Relaxed crystal structures

SrLaMn2O6 (I4/mmm), relaxed in r2SCAN:
{"group": "I4/mmm", "cell": {"a": 5.444, "c": 15.396}, "sites": [["La", "4e", 0, 0, 0.1253], ["Sr", "4e", 0, 0, 0.3754], ["Mn", "4c", 0, 0.5, 0], ["Mn", "4d", 0, 0.5, 0.25], ["O", "8h", 0.2426, 0.2426, 0], ["O", "8f", 0.25, 0.25, 0.25], ["O", "8g", 0, 0.5, 0.1249]]}

BaSrRu2O6 (I4/mmm), relaxed in r2SCAN:
{"group": "I4/mmm", "cell": {"a": 5.631, "c": 15.868}, "sites": [["Ba", "4e", 0, 0, 0.1251], ["Sr", "4e", 0, 0, 0.3764], ["Ru", "4c", 0, 0.5, 0], ["Ru", "4d", 0, 0.5, 0.25], ["O", "8h", 0.2579, 0.2579, 0], ["O", "8f", 0.25, 0.25, 0.25], ["O", "8g", 0, 0.5, 0.125]]}

SrRuO3 (I4/mmm), relaxed in r2SCAN:
{"group": "I4/mmm", "cell": {"a": 7.886, "c": 7.824}, "sites": [["Sr", "2a", 0, 0, 0], ["Sr", "2b", 0, 0, 0.5], ["Sr", "4c", 0, 0.5, 0], ["Ru", "8f", 0.25, 0.25, 0.25], ["O", "8h", 0.2222, 0.2222, 0], ["O", "16n", 0, 0.2517, 0.2807]]}

BaSrRu2O6 (I4/mmm), relaxed in r2SCAN:
{"group": "I4/mmm", "cell": {"a": 7.968, "c": 7.906}, "sites": [["Sr", "2a", 0, 0, 0], ["Sr", "2b", 0, 0, 0.5], ["Ba", "4c", 0, 0.5, 0], ["Ru", "8f", 0.25, 0.25, 0.25], ["O", "8h", 0.2279, 0.2279, 0], ["O", "16n", 0, 0.2441, 0.271]]}

SrLaRu2O6 (I4/mmm), relaxed in r2SCAN:
{"group": "I4/mmm", "cell": {"a": 7.917, "c": 7.893}, "sites": [["La", "2a", 0, 0, 0], ["La", "2b", 0, 0, 0.5], ["Sr", "4c", 0, 0.5, 0], ["Ru", "8f", 0.25, 0.25, 0.25], ["O", "8h", 0.2113, 0.2113, 0], ["O", "16n", 0, 0.2466, 0.2911]]}

NaSrRu2O6 (I4/mmm), relaxed in r2SCAN:
{"group": "I4/mmm", "cell": {"a": 7.75, "c": 7.694}, "sites": [["Na", "2a", 0, 0, 0], ["Na", "2b", 0, 0, 0.5], ["Sr", "4c", 0, 0.5, 0], ["Ru", "8f", 0.25, 0.25, 0.25], ["O", "8h", 0.211, 0.211, 0], ["O", "16n", 0, 0.2543, 0.2896]]}

SrPbRu2O6 (I4/mmm), relaxed in r2SCAN:
{"group": "I4/mmm", "cell": {"a": 7.913, "c": 7.844}, "sites": [["Sr", "2a", 0, 0, 0], ["Sr", "2b", 0, 0, 0.5], ["Pb", "4c", 0, 0.5, 0], ["Ru", "8f", 0.25, 0.25, 0.25], ["O", "8h", 0.2223, 0.2223, 0], ["O", "16n", 0, 0.2494, 0.2805]]}

Sr2MnRuO6 (I4/mmm), relaxed in r2SCAN:
{"group": "I4/mmm", "cell": {"a": 5.434, "c": 8.095}, "sites": [["Sr", "4d", 0, 0.5, 0.25], ["Mn", "2a", 0, 0, 0], ["Ru", "2b", 0, 0, 0.5], ["O", "8h", 0.2475, 0.2475, 0], ["O", "4e", 0, 0, 0.2582]]}

Sr2NiRuO6 (Fm-3m), relaxed in r2SCAN:
{"group": "Fm-3m", "cell": {"a": 7.789}, "sites": [["Sr", "8c", 0.25, 0.25, 0.25], ["Ni", "4a", 0, 0, 0], ["Ru", "4b", 0.5, 0.5, 0.5], ["O", "24e", 0.2533, 0, 0]]}

KSrRu2O6 (I4/mmm), relaxed in r2SCAN:
{"group": "I4/mmm", "cell": {"a": 7.854, "c": 7.806}, "sites": [["Sr", "2a", 0, 0, 0], ["Sr", "2b", 0, 0, 0.5], ["K", "4c", 0, 0.5, 0], ["Ru", "8f", 0.25, 0.25, 0.25], ["O", "8h", 0.2294, 0.2294, 0], ["O", "16n", 0, 0.2414, 0.2703]]}

BaSrRu2O6 (P63/mmc), relaxed in r2SCAN:
{"group": "P6_3/mmc", "cell": {"a": 5.657, "c": 9.488}, "sites": [["Sr", "2a", 0, 0, 0], ["Ba", "2c", "1/3", "2/3", 0.25], ["Ru", "4f", "1/3", "2/3", 0.6172], ["O", "6g", 0.5, 0, 0], ["O", "6h", 0.8256, 0.6512, 0.25]]}

BaSrRu2O6 (Pmma), relaxed in r2SCAN:
{"group": "Pmma", "cell": {"a": 7.903, "b": 5.616, "c": 5.655}, "sites": [["Sr", "2e", 0.25, 0, -0.0001], ["Ba", "2f", 0.25, 0.5, 0.4994], ["Ru", "2c", 0, 0, 0.5], ["Ru", "2b", 0, 0.5, 0], ["O", "2e", 0.25, 0, 0.5447], ["O", "2f", 0.25, 0.5, 0.9688], ["O", "8l", 0.02, 0.2432, 0.2433]]}
